Relaxed structures from a DFT study of these cases:
- (cyclopentadienyl)tris(dimethylamido)hafnium adsorbed on a full inhibitor layer of butanal (bound by butanal → C4H7O* + ½ H2; 3.8 per nm²) on bare Ru(0001)
- the reaction HfCp(NMe2)3 → C11H22HfN3* + H* (by C-H scission; HfCp(NMe2)3 = (cyclopentadienyl)tris(dimethylamido)hafnium) at a full inhibitor layer of butanal (bound by butanal → C4H7O* + ½ H2; 3.8 per nm²) on bare Ru(0001)
- the reaction HfCp(NMe2)3 → Hf(C5H5)(NMe2)2* + NMe2* (HfCp(NMe2)3 = (cyclopentadienyl)tris(dimethylamido)hafnium) at a full inhibitor layer of butanal (bound by butanal → C4H7O* + ½ H2; 3.8 per nm²) on bare Ru(0001)
- the reaction [C4H7O]* + HfCp(NMe2)3 → NMe2* + [C4H7O]Hf(C5H5)(NMe2)2* (HfCp(NMe2)3 = (cyclopentadienyl)tris(dimethylamido)hafnium) at a full inhibitor layer of butanal (bound by butanal → C4H7O* + ½ H2; 3.8 per nm²) on bare Ru(0001)
- (cyclopentadienyl)tris(dimethylamido)hafnium adsorbed on a full inhibitor layer of butanal (bound by butanal → C4H7O* + ½ H2; 3.8 per nm²), less one molecule per cell, on bare Ru(0001)
- the reaction HfCp(NMe2)3 → C11H22HfN3* + H* (by C-H scission; HfCp(NMe2)3 = (cyclopentadienyl)tris(dimethylamido)hafnium) at a full inhibitor layer of butanal (bound by butanal → C4H7O* + ½ H2; 3.8 per nm²), less one molecule per cell, on bare Ru(0001)
- the reaction [C4H7O]* + HfCp(NMe2)3 → NMe2* + [C4H7O]Hf(C5H5)(NMe2)2* (HfCp(NMe2)3 = (cyclopentadienyl)tris(dimethylamido)hafnium) at a full inhibitor layer of butanal (bound by butanal → C4H7O* + ½ H2; 3.8 per nm²), less one molecule per cell, on bare Ru(0001)
- the reaction HfCp(NMe2)3 → Hf(C5H5)(NMe2)2* + NMe2* (HfCp(NMe2)3 = (cyclopentadienyl)tris(dimethylamido)hafnium) at a full inhibitor layer of butanal (bound by butanal → C4H7O* + ½ H2; 3.8 per nm²), less one molecule per cell, on bare Ru(0001)

They can include metastable forms and reference structures, such as a clean host or a free molecule. Learned potentials proposed many of the starting structures, and made any amorphous part.

A slab (C24H42O6Ru100), relaxed in r2SCAN+rVV10 with the first 50 atoms held:
172
Lattice="13.485 0 0 -6.7425 11.6784 0 0 0 25" pbc="T T F"
Ru 0 1.557 6
Ru 2.697 1.557 6
Ru 5.394 1.557 6
Ru 8.091 1.557 6
Ru 10.788 1.557 6
Ru -1.349 3.893 6
Ru 1.348 3.893 6
Ru 4.045 3.893 6
Ru 6.742 3.893 6
Ru 9.439 3.893 6
Ru -2.697 6.229 6
Ru 0 6.229 6
Ru 2.697 6.229 6
Ru 5.394 6.229 6
Ru 8.091 6.229 6
Ru -4.046 8.564 6
Ru -1.349 8.564 6
Ru 1.348 8.564 6
Ru 4.045 8.564 6
Ru 6.742 8.564 6
Ru -5.394 10.9 6
Ru -2.697 10.9 6
Ru 0 10.9 6
Ru 2.697 10.9 6
Ru 5.394 10.9 6
Ru 1.348 0.779 8.126
Ru 4.045 0.779 8.126
Ru 6.742 0.779 8.126
Ru 9.439 0.779 8.126
Ru 12.136 0.779 8.126
Ru 0 3.114 8.126
Ru 2.697 3.114 8.126
Ru 5.394 3.114 8.126
Ru 8.091 3.114 8.126
Ru 10.788 3.114 8.126
Ru -1.349 5.45 8.126
Ru 1.348 5.45 8.126
Ru 4.045 5.45 8.126
Ru 6.742 5.45 8.126
Ru 9.439 5.45 8.126
Ru -2.697 7.786 8.126
Ru 0 7.786 8.126
Ru 2.697 7.786 8.126
Ru 5.394 7.786 8.126
Ru 8.091 7.786 8.126
Ru -4.046 10.121 8.126
Ru -1.349 10.121 8.126
Ru 1.348 10.121 8.126
Ru 4.045 10.121 8.126
Ru 6.742 10.121 8.126
Ru 5.395 1.546 10.242
Ru -0.008 1.552 10.248
Ru 2.689 1.57 10.245
Ru 10.793 1.555 10.236
Ru 9.43 3.879 10.244
Ru -2.686 6.223 10.246
Ru -0.005 6.238 10.245
Ru 2.69 6.234 10.246
Ru 5.397 6.219 10.24
Ru 8.062 6.221 10.231
Ru -4.051 8.571 10.246
Ru 6.747 8.564 10.244
Ru -2.697 10.898 10.243
Ru -0.004 10.907 10.239
Ru 5.382 10.893 10.243
Ru 8.083 1.555 10.266
Ru -1.353 3.89 10.275
Ru 1.356 3.891 10.26
Ru 4.031 3.881 10.256
Ru 6.738 3.884 10.268
Ru -1.348 8.564 10.264
Ru 1.354 8.556 10.269
Ru 4.048 8.559 10.255
Ru -5.398 10.888 10.254
Ru 2.701 10.897 10.272
Ru 1.337 0.758 12.284
Ru 6.723 0.801 12.291
Ru 12.136 0.774 12.271
Ru 2.751 3.121 12.337
Ru 5.413 3.122 12.284
Ru 8.107 3.125 12.342
Ru 10.712 3.137 12.3
Ru 4.051 5.43 12.274
Ru 6.706 5.422 12.288
Ru -1.285 5.45 12.32
Ru 1.296 5.477 12.319
Ru 9.414 5.498 12.268
Ru 8.116 7.747 12.288
Ru -2.729 7.762 12.281
Ru 2.716 7.774 12.295
Ru -4.063 10.114 12.298
Ru -1.36 10.14 12.308
Ru 1.365 10.113 12.284
Ru 4.084 10.117 12.32
Ru 6.669 10.128 12.308
Ru 9.403 0.749 12.392
Ru 3.989 0.788 12.374
Ru -0.072 3.056 12.393
Ru 5.362 7.731 12.37
Ru 0.02 7.813 12.369
O 9.42 6.954 13.894
H 1.64 0.857 14.148
O 9.377 3.067 14.114
O 0.022 5.277 14.074
O 5.516 9.977 14.125
C 2.716 0.455 14.154
O 3.184 2.817 14.339
C -0.111 9.325 14.3
H -4.03 9.895 14.288
H 0.837 9.922 14.346
C 9.712 1.799 14.4
C 0.289 3.999 14.41
C 5.742 8.664 14.377
O -1.219 10.013 14.35
C 3.592 1.558 14.464
C 4.699 7.715 14.481
C 8.843 0.7 14.565
C -0.721 3.046 14.58
H -1.731 3.46 14.619
C 0.015 7.943 14.586
H 3.7 8.153 14.57
H 7.773 0.924 14.653
H 10.708 1.683 14.818
H 1.285 3.821 14.817
H -0.922 7.452 14.847
H 6.717 8.439 14.821
H 1.741 6.66 14.917
C -3.958 10.832 14.92
H 4.191 5.682 14.966
H 2.583 10.294 14.971
H 12.63 0.933 15.084
H 4.439 1.378 15.133
H 5.9 6.039 15.059
C 9.184 6.755 15.212
C 4.909 6.454 15.283
H 8.386 6.036 15.408
C 1.206 7.482 15.401
H -2.968 10.732 15.365
C -0.454 1.872 15.49
H 1.912 8.313 15.499
H -6.052 10.783 15.487
C 2.622 11.269 15.463
H 0.627 1.726 15.562
H 3.691 11.435 15.64
H -2.837 8.058 15.939
C -5.068 10.714 15.958
C -3.635 7.362 16.195
H -5.003 9.757 16.478
H 0.804 10.997 16.617
H 0.044 6.212 16.705
H -4.982 11.518 16.693
C 4.77 6.707 16.784
C 0.753 7.037 16.79
C 1.864 11.211 16.785
C -1.016 2.116 16.891
H 11.386 2.269 16.866
H 3.801 7.154 17.014
H 5.544 7.397 17.129
H 8.671 0.485 17.316
H -0.568 3.009 17.333
H 0.258 7.856 17.319
H 4.858 5.778 17.351
H 1.595 6.7 17.398
H 2.266 10.43 17.434
H 12.674 1.267 17.546
C -3.917 7.09 17.638
H 8.645 6.506 17.72
H -2.596 5.384 17.846
H -4.099 8.034 18.166
C -2.774 6.346 18.331
H -1.846 6.919 18.28
H -3.003 6.167 19.384

A slab (C31H58HfN3O5Ru100), relaxed in r2SCAN+rVV10 with the first 50 atoms held:
198
Lattice="13.485 0 0 -6.7425 11.6784 0 0 0 30" pbc="T T F"
Ru 0 1.557 6
Ru 2.697 1.557 6
Ru 5.394 1.557 6
Ru 8.091 1.557 6
Ru 10.788 1.557 6
Ru -1.349 3.893 6
Ru 1.348 3.893 6
Ru 4.045 3.893 6
Ru 6.742 3.893 6
Ru 9.439 3.893 6
Ru -2.697 6.229 6
Ru 0 6.229 6
Ru 2.697 6.229 6
Ru 5.394 6.229 6
Ru 8.091 6.229 6
Ru -4.046 8.564 6
Ru -1.349 8.564 6
Ru 1.348 8.564 6
Ru 4.045 8.564 6
Ru 6.742 8.564 6
Ru -5.394 10.9 6
Ru -2.697 10.9 6
Ru 0 10.9 6
Ru 2.697 10.9 6
Ru 5.394 10.9 6
Ru 1.348 0.779 8.126
Ru 4.045 0.779 8.126
Ru 6.742 0.779 8.126
Ru 9.439 0.779 8.126
Ru 12.136 0.779 8.126
Ru 0 3.114 8.126
Ru 2.697 3.114 8.126
Ru 5.394 3.114 8.126
Ru 8.091 3.114 8.126
Ru 10.788 3.114 8.126
Ru -1.349 5.45 8.126
Ru 1.348 5.45 8.126
Ru 4.045 5.45 8.126
Ru 6.742 5.45 8.126
Ru 9.439 5.45 8.126
Ru -2.697 7.786 8.126
Ru 0 7.786 8.126
Ru 2.697 7.786 8.126
Ru 5.394 7.786 8.126
Ru 8.091 7.786 8.126
Ru -4.046 10.121 8.126
Ru -1.349 10.121 8.126
Ru 1.348 10.121 8.126
Ru 4.045 10.121 8.126
Ru 6.742 10.121 8.126
Ru 5.388 1.564 10.236
Ru 8.09 1.559 10.249
Ru 10.787 1.561 10.231
Ru 1.348 3.893 10.24
Ru 0.005 6.222 10.249
Ru 5.398 6.216 10.245
Ru 6.758 8.548 10.246
Ru -1.354 8.557 10.228
Ru 4.05 8.562 10.243
Ru -0.007 10.898 10.249
Ru 5.389 10.889 10.235
Ru 2.696 1.548 10.257
Ru -0.001 1.559 10.261
Ru -1.356 3.882 10.265
Ru 4.047 3.879 10.263
Ru 6.724 3.887 10.271
Ru 9.443 3.883 10.253
Ru -2.709 6.239 10.253
Ru 2.694 6.234 10.253
Ru 8.08 6.237 10.256
Ru -4.054 8.558 10.272
Ru 1.353 8.56 10.254
Ru -5.399 10.888 10.271
Ru -2.705 10.894 10.262
Ru 2.69 10.905 10.255
Ru 1.338 0.743 12.282
Ru 6.735 0.754 12.268
Ru 12.141 0.782 12.261
Ru 2.678 3.099 12.298
Ru 8.088 3.134 12.272
Ru 10.749 3.104 12.342
Ru -1.373 5.434 12.27
Ru 1.349 5.443 12.314
Ru 4.056 5.428 12.278
Ru 6.749 5.442 12.324
Ru 9.416 5.467 12.271
Ru 0.036 7.759 12.3
Ru 2.729 7.796 12.312
Ru 8.102 7.767 12.315
Ru -4.076 10.094 12.302
Ru -1.316 10.087 12.293
Ru 1.366 10.128 12.279
Ru 4.103 10.138 12.272
Ru 6.696 10.126 12.342
Ru 4.013 0.747 12.396
Ru 9.39 0.764 12.365
Ru 0.002 3.079 12.367
Ru 5.387 3.08 12.357
Ru -2.69 7.749 12.392
Ru 5.368 7.746 12.388
H -0.129 7.829 14.138
C -1.181 8.392 14.119
O 5.242 9.971 14.102
C 4.166 7.767 14.237
H 3.199 8.369 14.161
C 5.148 1.183 14.306
O 5.525 2.478 14.317
O 10.336 2.816 14.345
H 2.224 3.35 14.31
C 1.199 3.844 14.253
H -1.157 5.709 14.343
O -1.116 9.685 14.324
C 10.206 1.494 14.389
O 1.206 5.152 14.35
H 6.727 5.364 14.363
C 5.296 8.644 14.384
H 5.943 0.44 14.518
C 8.961 0.823 14.536
C -2.264 7.555 14.543
C 3.79 0.827 14.579
H 11.115 0.913 14.624
H 1.19 1.17 14.647
C 0.087 3.002 14.558
H 3.68 5.674 14.644
H 1.433 10.484 14.639
H -3.13 10.36 14.717
H 8.117 1.484 14.751
H 8.319 4.662 14.813
H 3.223 1.71 14.867
H -0.792 3.513 14.946
H -2.801 5.505 14.975
C -1.927 6.162 15.014
H 7.917 7.328 14.981
H -0.486 0.99 15.08
H -3.02 8.078 15.125
H 6.084 8.359 15.08
H 3.131 10.653 15.091
C 0.368 1.663 15.191
C 7.321 4.892 15.225
C 4.003 6.589 15.176
C 2.153 11.134 15.179
C -3.43 11.249 15.277
H -4.524 11.26 15.281
H 6.799 3.962 15.453
H 4.965 6.354 15.645
H 2.01 7.216 15.72
C 8.122 6.986 16.013
H 9.199 6.792 16.058
C 2.94 6.935 16.219
N 7.358 5.798 16.33
H 4.126 3.219 16.45
C -1.299 6.142 16.409
H -0.401 6.762 16.433
C 1.712 11.184 16.64
C 0.738 1.786 16.669
H -1.017 5.127 16.696
H 7.895 7.806 16.696
H -1.829 10.982 16.713
C -2.912 11.115 16.709
H 0.703 11.591 16.728
H 5.942 1.684 16.8
H 1.629 2.405 16.798
H 9.571 4.28 16.794
H 3.269 7.776 16.837
H 2.71 6.09 16.869
H 0.935 0.807 17.112
H 1.712 10.185 17.081
H 9.126 0.14 17.226
H -0.078 2.252 17.227
H -2.003 6.526 17.153
H -3.36 10.246 17.2
H 3.591 0.323 17.301
C 4.292 3.594 17.471
H 3.946 4.627 17.5
H 9.814 2.712 17.566
C 6.122 2.118 17.793
N 5.692 3.502 17.828
C 9.717 3.793 17.758
H 5.633 8.017 17.882
H 7.185 2.036 18.016
H 3.659 3.004 18.154
H 10.675 4.135 18.174
Hf 6.916 5.082 18.214
H 5.565 1.503 18.517
N 8.619 4.07 18.663
C 5.928 7.396 18.716
H 4.082 6.225 19.142
H 8.054 7.982 19.056
C 7.204 7.373 19.326
C 5.115 6.443 19.369
H 8.949 2.342 19.828
C 8.835 3.431 19.943
H 9.745 3.802 20.438
C 5.889 5.831 20.387
C 7.178 6.41 20.362
H 7.991 3.598 20.618
H 8.005 6.155 21.006
H 5.547 5.059 21.06

A slab (C31H58HfN3O5Ru100), relaxed in r2SCAN+rVV10 with the first 50 atoms held:
198
Lattice="13.485 0 0 -6.7425 11.6784 0 0 0 30" pbc="T T F"
Ru 0 1.557 6
Ru 2.697 1.557 6
Ru 5.394 1.557 6
Ru 8.091 1.557 6
Ru 10.788 1.557 6
Ru -1.349 3.893 6
Ru 1.348 3.893 6
Ru 4.045 3.893 6
Ru 6.742 3.893 6
Ru 9.439 3.893 6
Ru -2.697 6.229 6
Ru 0 6.229 6
Ru 2.697 6.229 6
Ru 5.394 6.229 6
Ru 8.091 6.229 6
Ru -4.046 8.564 6
Ru -1.349 8.564 6
Ru 1.348 8.564 6
Ru 4.045 8.564 6
Ru 6.742 8.564 6
Ru -5.394 10.9 6
Ru -2.697 10.9 6
Ru 0 10.9 6
Ru 2.697 10.9 6
Ru 5.394 10.9 6
Ru 1.348 0.779 8.126
Ru 4.045 0.779 8.126
Ru 6.742 0.779 8.126
Ru 9.439 0.779 8.126
Ru 12.136 0.779 8.126
Ru 0 3.114 8.126
Ru 2.697 3.114 8.126
Ru 5.394 3.114 8.126
Ru 8.091 3.114 8.126
Ru 10.788 3.114 8.126
Ru -1.349 5.45 8.126
Ru 1.348 5.45 8.126
Ru 4.045 5.45 8.126
Ru 6.742 5.45 8.126
Ru 9.439 5.45 8.126
Ru -2.697 7.786 8.126
Ru 0 7.786 8.126
Ru 2.697 7.786 8.126
Ru 5.394 7.786 8.126
Ru 8.091 7.786 8.126
Ru -4.046 10.121 8.126
Ru -1.349 10.121 8.126
Ru 1.348 10.121 8.126
Ru 4.045 10.121 8.126
Ru 6.742 10.121 8.126
Ru 2.682 1.56 10.238
Ru 8.083 1.565 10.242
Ru 10.794 1.551 10.229
Ru 1.351 3.888 10.248
Ru 0.001 6.224 10.238
Ru 5.407 6.207 10.237
Ru -1.35 8.563 10.234
Ru 4.042 8.567 10.233
Ru 6.755 8.552 10.239
Ru -2.692 10.88 10.234
Ru 2.697 10.888 10.242
Ru 5.382 10.892 10.248
Ru -0.004 1.548 10.255
Ru 5.397 1.553 10.251
Ru -1.353 3.882 10.273
Ru 4.041 3.882 10.259
Ru 6.729 3.883 10.286
Ru 9.43 3.883 10.255
Ru -2.7 6.231 10.27
Ru 2.693 6.234 10.253
Ru 8.072 6.23 10.258
Ru -4.053 8.555 10.27
Ru 1.346 8.555 10.266
Ru -5.408 10.893 10.272
Ru -0.016 10.908 10.253
Ru 3.99 0.745 12.337
Ru 9.402 0.749 12.345
Ru 1.348 0.774 12.308
Ru 6.77 0.791 12.307
Ru 12.147 0.776 12.274
Ru 2.754 3.126 12.299
Ru 5.331 3.12 12.34
Ru 8.137 3.145 12.32
Ru 10.732 3.122 12.312
Ru -1.29 5.447 12.295
Ru 1.295 5.46 12.304
Ru 4.048 5.452 12.281
Ru 6.768 5.452 12.314
Ru 9.411 5.48 12.28
Ru 0.003 7.777 12.292
Ru 2.711 7.802 12.312
Ru 8.085 7.757 12.302
Ru -4.079 10.097 12.291
Ru -1.335 10.106 12.318
Ru 1.354 10.113 12.282
Ru 4.102 10.139 12.3
Ru 6.678 10.116 12.336
Ru -0.06 3.071 12.405
Ru 5.372 7.74 12.355
Ru -2.708 7.761 12.387
O 0.13 5.327 14.096
O 5.276 9.879 14.128
C 2.798 0.642 14.225
C 8.264 0.634 14.239
H 1.819 1.21 14.215
H 7.274 1.184 14.218
O 3.847 2.852 14.152
O 9.248 2.876 14.153
C 4.197 7.679 14.218
H 3.228 8.272 14.214
H -0.527 7.823 14.346
C -1.488 8.424 14.267
O -1.356 9.736 14.332
H -4.181 10.136 14.315
C 3.922 1.521 14.377
C 9.358 1.551 14.382
C 0.284 4.014 14.4
H 3.96 5.471 14.361
C 5.336 8.544 14.373
H 1.367 10.11 14.379
C -0.811 3.132 14.525
H -1.797 3.606 14.548
C -2.695 7.732 14.593
H 1.243 3.759 14.859
H 6.91 5.197 14.856
H 9.978 5.772 14.924
H -3.489 8.391 14.938
H 12.321 1.039 14.974
H 4.749 1.193 15.011
H 10.199 1.265 15.01
C 4.082 6.388 14.998
H 6.156 8.23 15.023
C -3.999 11.019 14.987
C 1.455 11.018 15.033
H -1.76 5.87 15.078
H 6.254 2.916 15.197
C -2.686 6.401 15.3
C -0.687 1.924 15.42
H 1.954 6.508 15.372
H -3.019 10.808 15.42
H 0.368 1.663 15.526
H 5.009 6.189 15.54
H 3.569 10.72 15.473
H -6.095 11.013 15.535
H 0.498 11 15.564
H 8.328 4.853 15.834
C 7.287 5.195 15.908
C 2.885 6.414 15.939
C 2.609 10.767 15.992
C -5.117 10.951 16.019
H 7.697 2.668 16.19
C 6.641 2.969 16.229
H 7.279 6.228 16.26
H 2.849 5.504 16.538
H 2.46 9.815 16.507
H 2.961 7.268 16.619
H -5.072 10.008 16.569
H 1.71 0.089 16.741
H 11.151 2.479 16.73
N 6.511 4.322 16.75
H 2.66 11.554 16.75
H 6.11 2.243 16.849
C 12.206 2.197 16.802
H 2.462 3.189 16.758
C -2.833 6.574 16.812
H 4.072 2.526 17.01
H -3.75 7.119 17.055
H -1.992 7.141 17.22
H -0.75 3.021 17.289
H -2.869 5.605 17.316
H 12.281 1.315 17.442
H 5.791 7.57 17.391
C 3.189 2.897 17.533
H 2.751 2.057 18.095
H 1.574 4.849 18.328
N 3.514 4.005 18.413
C 5.803 7.085 18.356
Hf 5.491 4.539 18.53
H 7.947 6.524 18.625
H 8.158 3.308 18.869
C 6.938 6.541 19.009
H 3.667 7.169 18.961
H 7.842 1.588 19.135
C 2.31 4.477 19.059
C 4.682 6.881 19.187
C 7.614 2.601 19.502
N 6.19 2.865 19.464
H 1.818 3.666 19.617
H 2.522 5.281 19.762
H 5.633 0.889 19.95
H 4.39 2.124 20.233
C 6.513 6.003 20.246
C 5.461 1.924 20.284
C 5.115 6.206 20.353
H 8.023 2.674 20.521
H 7.14 5.509 20.974
H 4.492 5.892 21.178
H 5.768 1.972 21.341

A slab (C31H58HfN3O5Ru100), relaxed in r2SCAN+rVV10 with the first 50 atoms held:
198
Lattice="13.485 0 0 -6.7425 11.6784 0 0 0 30" pbc="T T F"
Ru 0 1.557 6
Ru 2.697 1.557 6
Ru 5.394 1.557 6
Ru 8.091 1.557 6
Ru 10.788 1.557 6
Ru -1.349 3.893 6
Ru 1.348 3.893 6
Ru 4.045 3.893 6
Ru 6.742 3.893 6
Ru 9.439 3.893 6
Ru -2.697 6.229 6
Ru 0 6.229 6
Ru 2.697 6.229 6
Ru 5.394 6.229 6
Ru 8.091 6.229 6
Ru -4.046 8.564 6
Ru -1.349 8.564 6
Ru 1.348 8.564 6
Ru 4.045 8.564 6
Ru 6.742 8.564 6
Ru -5.394 10.9 6
Ru -2.697 10.9 6
Ru 0 10.9 6
Ru 2.697 10.9 6
Ru 5.394 10.9 6
Ru 1.348 0.779 8.126
Ru 4.045 0.779 8.126
Ru 6.742 0.779 8.126
Ru 9.439 0.779 8.126
Ru 12.136 0.779 8.126
Ru 0 3.114 8.126
Ru 2.697 3.114 8.126
Ru 5.394 3.114 8.126
Ru 8.091 3.114 8.126
Ru 10.788 3.114 8.126
Ru -1.349 5.45 8.126
Ru 1.348 5.45 8.126
Ru 4.045 5.45 8.126
Ru 6.742 5.45 8.126
Ru 9.439 5.45 8.126
Ru -2.697 7.786 8.126
Ru 0 7.786 8.126
Ru 2.697 7.786 8.126
Ru 5.394 7.786 8.126
Ru 8.091 7.786 8.126
Ru -4.046 10.121 8.126
Ru -1.349 10.121 8.126
Ru 1.348 10.121 8.126
Ru 4.045 10.121 8.126
Ru 6.742 10.121 8.126
Ru 2.686 1.562 10.228
Ru 5.401 1.556 10.241
Ru 8.087 1.559 10.244
Ru 10.8 1.557 10.223
Ru 1.347 3.886 10.247
Ru 9.439 3.888 10.246
Ru 0.002 6.218 10.239
Ru 2.689 6.227 10.237
Ru 5.393 6.221 10.231
Ru 8.061 6.239 10.247
Ru 6.735 8.546 10.248
Ru -1.364 8.553 10.238
Ru 1.339 8.56 10.238
Ru 4.05 8.565 10.241
Ru -2.699 10.885 10.228
Ru -0.017 10.911 10.242
Ru 2.709 10.888 10.236
Ru 5.379 10.896 10.248
Ru -0.002 1.553 10.265
Ru -1.351 3.88 10.275
Ru 4.045 3.892 10.262
Ru 6.729 3.893 10.307
Ru -2.699 6.234 10.302
Ru -4.043 8.551 10.284
Ru -5.399 10.892 10.259
Ru 4.001 0.746 12.328
Ru 9.397 0.727 12.337
Ru 1.35 0.755 12.3
Ru 6.769 0.786 12.293
Ru 12.155 0.759 12.278
Ru 2.741 3.121 12.29
Ru 8.145 3.097 12.284
Ru 10.727 3.101 12.313
Ru -1.288 5.439 12.307
Ru 1.298 5.448 12.294
Ru 4.034 5.46 12.287
Ru 9.394 5.47 12.311
Ru 0.013 7.774 12.292
Ru 2.684 7.783 12.285
Ru 8.045 7.814 12.332
Ru -4.068 10.107 12.292
Ru -1.312 10.132 12.289
Ru 1.348 10.126 12.25
Ru 4.089 10.14 12.306
Ru 6.739 10.138 12.269
Ru -0.053 3.063 12.41
Ru 5.316 3.092 12.365
Ru 6.808 5.441 12.426
Ru -2.677 7.777 12.421
Ru 5.314 7.809 12.423
H 5.475 4.701 13.325
O 3.846 2.822 14.133
O 9.43 2.817 14.131
O 0.255 5.295 14.132
H 9.035 5.25 14.126
H 2.87 8.065 14.113
C -1.207 8.54 14.141
C 2.852 0.594 14.227
H 1.86 1.126 14.224
C 3.941 7.606 14.168
H -0.206 7.943 14.192
H 7.198 7.882 14.234
C 8.381 0.615 14.294
H 7.394 1.151 14.315
C 7.852 5.246 14.313
O -1.102 9.848 14.295
O 4.502 9.96 14.312
C 3.952 1.498 14.372
C 9.511 1.49 14.367
C 0.409 3.986 14.425
H -4.203 10.113 14.399
H 3.659 5.452 14.47
C 4.834 8.686 14.485
H 1.231 10.162 14.504
C -0.671 3.096 14.584
H -1.665 3.544 14.628
H 8.941 7.564 14.578
C -2.358 7.849 14.625
H 7.702 4.223 14.669
H 1.39 3.713 14.828
H 10.376 1.16 14.946
H -1.8 5.778 14.877
H 12.549 0.975 14.97
H 4.794 1.2 15.002
C 3.911 6.373 15.041
C 7.933 7.504 15.006
C -3.882 10.989 15.019
H -3.036 8.566 15.082
C 1.659 11.005 15.084
H 5.61 8.498 15.231
H 2.697 10.728 15.28
H -2.856 10.763 15.311
C -0.487 1.865 15.436
N 7.619 6.153 15.367
H 0.581 1.649 15.507
H 4.905 6.193 15.458
C -2.227 6.596 15.455
H 1.866 6.638 15.688
H 5.607 3.707 15.806
H -3.231 6.285 15.751
H 7.872 8.201 15.845
H -5.867 11.047 15.906
C 2.857 6.522 16.136
H 10.086 4.228 16.175
C -4.82 11.013 16.222
H -0.174 11.404 16.174
H -0.371 7.176 16.417
C 0.858 11.112 16.379
H 8.085 2.515 16.526
H 4.009 3.772 16.511
C -1.366 6.826 16.699
H 2.119 0.209 16.848
C -1.047 2.043 16.846
H 11.356 2.186 16.835
C 5.075 3.704 16.766
H 2.834 5.644 16.783
H 3.065 7.4 16.755
H -4.677 10.12 16.836
H 0.832 10.152 16.899
H 8.051 0.173 17.047
C 9.524 4.116 17.088
H 5.236 2.719 17.242
H -0.606 2.918 17.331
C 8.462 3.198 17.275
H -1.238 5.899 17.263
Hf 7.423 5.453 17.353
H 5.695 7.503 17.371
H -1.811 7.578 17.359
H 12.654 1.166 17.461
N 5.502 4.798 17.609
H 6.646 8.957 17.726
C 6.331 7.983 18.126
C 9.683 4.844 18.288
H -3.084 5.63 18.461
N 7.471 7.14 18.465
C 7.977 3.346 18.597
H 3.708 4.942 18.716
C 4.791 4.817 18.866
H 7.157 2.796 19.036
H 5.696 8.172 19.004
C 8.726 4.367 19.221
H -4.828 8.727 19.184
H 4.926 3.879 19.432
H 5.139 5.639 19.495
C 8.273 7.746 19.5
H 9.126 7.118 19.75
H 8.58 4.733 20.226
H 7.687 7.912 20.416
